Relaxed surfaces of Ti2V2C3 (R-3m)

Miller indices refer to the conventional cell with roughly a = 3.0 Å, c = 28.1 Å. A slab's termination, or an adsorbate's site, needn't be the most stable one. Unless it was free, the lattice is the bulk crystal's, which may come from another functional.

A (10-17) slab (15 C, 10 Ti and 10 V atoms), relaxed in r2SCAN:
35
Lattice="2.9915 0 0 -1.4958 11.2224 0 0 0 23.9018" pbc="T T F"
C 1.496 2.832 7.463
C 0 10.95 7.487
Ti 0 1.352 7.574
Ti 0 4.323 7.648
C 1.496 5.97 7.604
V 1.496 9.704 7.641
V 0 7.24 7.917
V 0 11.055 9.606
C 0 1.171 9.682
Ti 1.496 2.74 9.7
C 0 4.244 9.72
Ti 1.496 5.725 9.855
C 0 7.338 9.858
V 1.496 8.706 10.023
V 0 1.205 11.725
C 1.496 2.546 11.856
Ti 0 4.131 11.876
C 1.496 5.64 11.951
Ti 0 7.149 12.026
C 1.496 8.734 12.045
V 0 10.076 12.177
V 1.496 2.575 13.879
C 0 3.943 14.044
Ti 1.496 5.556 14.046
C 0 7.037 14.181
Ti 1.496 8.54 14.202
C 0 10.109 14.22
V 0 0.225 14.296
V 0 4.04 15.984
V 1.496 1.576 16.261
C 1.496 5.311 16.297
Ti 0 6.958 16.254
Ti 0 9.929 16.327
C 0 0.331 16.415
C 1.496 8.449 16.438

A (01-12) slab (12 C, 8 Ti and 8 V atoms), relaxed in r2SCAN:
28
Lattice="2.9915 0 0 0 9.6116 0 0 0 24.4854" pbc="T T F"
Ti 0 8.067 7.448
V 1.496 5.463 7.999
C 0 4.089 8.349
C 1.496 9.15 8.274
C 0 6.562 8.814
V 1.496 3.22 9.267
Ti 0 0.544 9.486
Ti 1.496 7.599 9.915
V 0 5.151 10.346
C 1.496 1.704 10.556
C 0 8.705 10.935
C 1.496 6.031 11.381
V 0 2.577 11.618
Ti 1.496 0.109 12.032
Ti 0 7.175 12.454
V 1.496 4.707 12.867
C 0 1.253 13.104
C 1.496 8.19 13.551
C 0 5.579 13.93
V 1.496 2.133 14.14
Ti 0 9.297 14.571
Ti 1.496 6.74 15
V 0 4.064 15.218
C 1.496 0.722 15.671
C 1.496 3.195 16.136
C 0 7.746 16.211
V 0 1.82 16.486
Ti 1.496 8.828 17.038

A (1 0 -1 10) slab (18 C, 12 Ti and 12 V atoms), relaxed in r2SCAN:
42
Lattice="2.9915 0 0 0 12.8053 0 0 0 25.315" pbc="T T F"
C 1.496 1.358 7.38
V 0 2.611 7.477
Ti 0 12.492 7.698
C 1.496 11.013 7.753
Ti 0 9.556 8.119
C 1.496 7.944 8.3
V 0 6.718 8.639
C 0 3.081 9.324
V 1.496 4.474 9.322
Ti 1.496 1.469 9.626
C 0 12.791 9.742
Ti 1.496 11.299 9.973
C 0 9.748 10.222
V 1.496 8.417 10.37
V 0 6.198 11.2
C 1.496 4.827 11.253
Ti 0 3.243 11.525
C 1.496 1.745 11.692
Ti 0 0.241 11.88
C 1.496 11.483 12.132
V 0 10.137 12.222
V 1.496 7.909 13.093
C 0 6.564 13.183
Ti 1.496 5.001 13.435
C 0 3.496 13.623
Ti 1.496 1.999 13.79
C 0 0.415 14.062
V 1.496 11.848 14.115
V 0 9.63 14.945
C 1.496 8.299 15.093
Ti 0 6.748 15.342
C 1.496 5.256 15.573
Ti 0 3.773 15.689
V 0 0.768 15.993
C 1.496 2.161 15.991
V 1.496 11.329 16.676
C 0 10.103 17.015
Ti 1.496 8.491 17.196
Ti 1.496 5.555 17.617
C 0 7.034 17.562
V 1.496 2.63 17.838
C 0 3.883 17.935

A (0001) slab (6 C, 4 Ti and 4 V atoms), relaxed in r2SCAN:
14
Lattice="2.9915 0 0 -1.4958 2.5907 0 0 0 31.3856" pbc="T T F"
V 0 0 7.415
C 0 1.727 8.336
Ti 1.496 0.864 9.758
C 0 0 10.962
Ti 0 1.727 12.188
C 1.496 0.864 13.55
V 0 0 14.571
V 0 1.727 16.815
C 1.496 0.864 17.835
Ti 0 0 19.198
C 0 1.727 20.424
Ti 1.496 0.864 21.628
C 0 0 23.049
V 0 1.727 23.971
